Relaxed structures from a DFT study of the reaction GeH2(g) + Cl* → GeH2Cl* (insertion in a surface bond) at a surface Ge atom next to Si on Cl-covered Si(001)-2×1

They can include metastable forms and reference structures, such as a clean host or a free molecule. Learned potentials proposed many of the starting structures, and made any amorphous part.

A slab (Cl16Ge2H34Si111), relaxed in r2SCAN+rVV10 with the first 64 atoms held:
163
Lattice="15.3748 0 0 0 15.3748 0 0 0 27.5" pbc="T T F"
H 1.922 0.789 6
H 5.766 0.789 6
H 9.609 0.789 6
H 13.453 0.789 6
H 1.922 3.055 6
H 5.766 3.055 6
H 9.609 3.055 6
H 13.453 3.055 6
H 1.922 4.633 6
H 5.766 4.633 6
H 9.609 4.633 6
H 13.453 4.633 6
H 1.922 6.899 6
H 5.766 6.899 6
H 9.609 6.899 6
H 13.453 6.899 6
H 1.922 8.476 6
H 5.766 8.476 6
H 9.609 8.476 6
H 13.453 8.476 6
H 1.922 10.742 6
H 5.766 10.742 6
H 9.609 10.742 6
H 13.453 10.742 6
H 1.922 12.32 6
H 5.766 12.32 6
H 9.609 12.32 6
H 13.453 12.32 6
H 1.922 14.586 6
H 5.766 14.586 6
H 9.609 14.586 6
H 13.453 14.586 6
Si 1.922 1.922 6.968
Si 5.766 1.922 6.968
Si 9.609 1.922 6.968
Si 13.453 1.922 6.968
Si 1.922 5.766 6.968
Si 5.766 5.766 6.968
Si 9.609 5.766 6.968
Si 13.453 5.766 6.968
Si 1.922 9.609 6.968
Si 5.766 9.609 6.968
Si 9.609 9.609 6.968
Si 13.453 9.609 6.968
Si 1.922 13.453 6.968
Si 5.766 13.453 6.968
Si 9.609 13.453 6.968
Si 13.453 13.453 6.968
Si 0 1.922 8.327
Si 3.844 1.922 8.327
Si 7.687 1.922 8.327
Si 11.531 1.922 8.327
Si 0 5.766 8.327
Si 3.844 5.766 8.327
Si 7.687 5.766 8.327
Si 11.531 5.766 8.327
Si 0 9.609 8.327
Si 3.844 9.609 8.327
Si 7.687 9.609 8.327
Si 11.531 9.609 8.327
Si 0 13.453 8.327
Si 3.844 13.453 8.327
Si 7.687 13.453 8.327
Si 11.531 13.453 8.327
Si 3.872 -0.001 9.681
Si 7.657 0 9.683
Si 15.345 0.002 9.686
Si 3.876 3.846 9.687
Si 7.661 3.844 9.686
Si 11.563 3.846 9.687
Si 15.345 3.843 9.686
Si 3.873 7.687 9.687
Si 7.657 7.684 9.687
Si 11.556 7.685 9.69
Si 15.339 7.685 9.688
Si 3.87 11.531 9.682
Si 7.652 11.533 9.677
Si 11.565 11.531 9.681
Si 15.348 11.533 9.679
Si 11.569 15.372 9.678
Si 9.606 11.534 10.947
Si 9.618 15.368 10.949
Si 1.924 0.003 10.966
Si 1.922 3.844 10.967
Si 9.612 3.841 10.972
Si 1.919 7.687 10.967
Si 9.603 7.676 10.98
Si 1.92 11.532 10.966
Si 5.761 0.002 11.113
Si 13.453 0.004 11.121
Si 5.771 3.845 11.122
Si 13.455 3.842 11.123
Si 5.768 7.686 11.124
Si 13.446 7.681 11.128
Si 5.762 11.537 11.11
Si 13.461 11.535 11.11
Si 1.927 1.924 12.292
Si 9.627 1.907 12.272
Si 1.918 5.766 12.291
Si 9.606 5.753 12.32
Si 1.914 9.609 12.289
Si 9.595 9.62 12.27
Si 9.612 13.45 12.272
Si 1.922 13.454 12.287
Si 5.766 1.919 12.512
Si 13.445 1.923 12.524
Si 5.772 5.766 12.529
Si 13.443 5.756 12.533
Si 5.759 9.619 12.506
Si 13.462 9.617 12.505
Si 5.762 13.456 12.51
Si 13.457 13.454 12.511
Si 7.795 1.912 13.726
Si 11.436 9.635 13.722
Si 7.782 13.468 13.747
Si 0.09 1.92 13.765
Si 3.756 1.926 13.778
Si 11.431 1.932 13.784
Si 7.777 5.73 13.81
Si 11.431 5.733 13.809
Si 0.09 5.771 13.778
Si 3.752 5.758 13.768
Si 0.09 9.606 13.782
Si 3.75 9.618 13.758
Si 7.767 9.668 13.756
Si 0.093 13.455 13.768
Si 3.751 13.455 13.768
Si 11.44 13.454 13.753
Si 0.713 0.002 14.982
Si 3.133 0.002 14.984
Si 8.403 0.002 14.962
Si 0.701 3.842 14.977
Si 3.116 3.845 14.992
Si 8.358 3.797 15.008
Si 0.739 7.687 14.995
Si 3.155 7.69 14.965
Ge 8.482 7.719 14.97
Si 10.955 7.712 14.971
Si 0.711 11.534 14.984
Si 3.131 11.534 14.981
Si 10.82 11.539 14.968
Si 8.404 11.567 14.972
Si 10.818 15.369 14.97
Si 10.78 3.823 15.054
Cl 7.269 3.495 16.733
Cl 12.046 7.895 16.703
Cl 0.008 0.002 16.916
Cl 3.837 0.001 16.918
Cl 11.617 3.674 16.943
Cl 15.369 3.84 16.911
Cl 3.894 7.695 16.888
Cl 0.006 11.534 16.918
Cl 3.838 11.528 16.915
Cl 7.696 11.541 16.906
Cl 11.513 11.538 16.905
Cl 7.704 15.315 16.897
Cl 11.514 15.333 16.908
Cl 3.733 3.864 16.954
Cl 0.163 7.679 16.971
Cl 7.676 7.813 17.07
Ge 9.32 5.99 17.653
H 10.096 6.931 18.628
H 8.364 5.366 18.717

A slab (Cl16Ge2H34Si111), relaxed in r2SCAN+rVV10 with the first 64 atoms held:
163
Lattice="15.3748 0 0 0 15.3748 0 0 0 27.5" pbc="T T F"
H 1.922 0.789 6
H 5.766 0.789 6
H 9.609 0.789 6
H 13.453 0.789 6
H 1.922 3.055 6
H 5.766 3.055 6
H 9.609 3.055 6
H 13.453 3.055 6
H 1.922 4.633 6
H 5.766 4.633 6
H 9.609 4.633 6
H 13.453 4.633 6
H 1.922 6.899 6
H 5.766 6.899 6
H 9.609 6.899 6
H 13.453 6.899 6
H 1.922 8.476 6
H 5.766 8.476 6
H 9.609 8.476 6
H 13.453 8.476 6
H 1.922 10.742 6
H 5.766 10.742 6
H 9.609 10.742 6
H 13.453 10.742 6
H 1.922 12.32 6
H 5.766 12.32 6
H 9.609 12.32 6
H 13.453 12.32 6
H 1.922 14.586 6
H 5.766 14.586 6
H 9.609 14.586 6
H 13.453 14.586 6
Si 1.922 1.922 6.968
Si 5.766 1.922 6.968
Si 9.609 1.922 6.968
Si 13.453 1.922 6.968
Si 1.922 5.766 6.968
Si 5.766 5.766 6.968
Si 9.609 5.766 6.968
Si 13.453 5.766 6.968
Si 1.922 9.609 6.968
Si 5.766 9.609 6.968
Si 9.609 9.609 6.968
Si 13.453 9.609 6.968
Si 1.922 13.453 6.968
Si 5.766 13.453 6.968
Si 9.609 13.453 6.968
Si 13.453 13.453 6.968
Si 0 1.922 8.327
Si 3.844 1.922 8.327
Si 7.687 1.922 8.327
Si 11.531 1.922 8.327
Si 0 5.766 8.327
Si 3.844 5.766 8.327
Si 7.687 5.766 8.327
Si 11.531 5.766 8.327
Si 0 9.609 8.327
Si 3.844 9.609 8.327
Si 7.687 9.609 8.327
Si 11.531 9.609 8.327
Si 0 13.453 8.327
Si 3.844 13.453 8.327
Si 7.687 13.453 8.327
Si 11.531 13.453 8.327
Si 3.878 0.003 9.688
Si 7.656 0 9.685
Si 11.558 0.002 9.687
Si 15.344 -0.001 9.683
Si 3.874 3.842 9.685
Si 7.657 3.843 9.687
Si 11.558 3.841 9.686
Si 15.342 3.843 9.685
Si 3.877 7.685 9.687
Si 7.657 7.688 9.682
Si 11.562 7.688 9.683
Si 15.346 7.688 9.683
Si 3.87 11.532 9.679
Si 7.658 11.531 9.683
Si 11.568 11.531 9.678
Si 15.344 11.532 9.685
Si 1.921 -0.001 10.964
Si 9.604 0.006 10.97
Si 1.921 3.843 10.964
Si 9.607 3.837 10.972
Si 1.923 7.686 10.965
Si 9.608 7.689 10.96
Si 1.922 11.531 10.965
Si 9.619 11.531 10.953
Si 5.771 0.008 11.128
Si 5.764 3.838 11.122
Si 13.449 3.84 11.119
Si 5.771 7.681 11.124
Si 13.455 7.689 11.116
Si 5.758 11.534 11.108
Si 13.452 11.533 11.119
Si 13.453 15.373 11.117
Si 1.917 1.921 12.286
Si 9.589 1.921 12.309
Si 1.921 5.764 12.287
Si 9.607 5.769 12.28
Si 1.922 9.608 12.288
Si 9.616 9.614 12.278
Si 9.618 13.448 12.274
Si 1.922 13.453 12.288
Si 5.778 1.93 12.541
Si 13.447 1.916 12.516
Si 5.77 5.754 12.523
Si 13.455 5.767 12.509
Si 5.753 9.615 12.504
Si 13.452 9.611 12.514
Si 5.759 13.451 12.509
Si 13.449 13.455 12.518
Si 7.771 9.658 13.731
Si 7.783 13.449 13.734
Si 0.087 1.922 13.769
Si 3.747 1.918 13.765
Si 7.782 1.937 13.833
Si 11.431 1.905 13.766
Si 7.79 5.707 13.768
Si 0.09 5.763 13.767
Si 3.751 5.766 13.768
Si 11.439 5.77 13.752
Si 0.091 9.61 13.765
Si 3.748 9.609 13.773
Si 11.44 9.614 13.771
Si 0.09 13.452 13.765
Si 3.75 13.454 13.771
Si 11.434 13.459 13.773
Ge 8.395 7.698 14.943
Si 0.705 -0.001 14.979
Si 3.123 0 14.985
Si 0.712 3.843 14.983
Si 3.128 3.84 14.97
Si 10.849 3.842 14.961
Si 0.706 7.687 14.977
Si 3.125 7.685 14.984
Si 10.856 7.687 14.992
Si 0.71 11.531 14.981
Si 3.129 11.532 14.984
Si 8.397 11.546 14.975
Si 10.815 11.535 14.982
Si 8.373 15.346 14.978
Si 10.797 15.371 15.002
Si 8.434 3.847 15.077
Cl 11.713 3.868 16.835
Cl 3.804 0.005 16.927
Cl 0.05 3.843 16.931
Cl 3.841 3.83 16.907
Cl 3.799 7.679 16.928
Cl 7.539 7.729 16.946
Cl 11.533 7.679 16.932
Cl 15.373 7.686 16.91
Cl 0.002 11.53 16.914
Cl 3.832 11.532 16.918
Cl 7.689 11.506 16.904
Cl 11.511 11.53 16.918
Cl 7.553 15.186 16.855
Cl 11.497 15.373 16.936
Cl 15.367 15.372 16.91
Ge 8.054 4.227 17.421
H 6.606 4.464 17.82
H 8.984 5.357 17.834
Cl 8.751 2.513 18.536
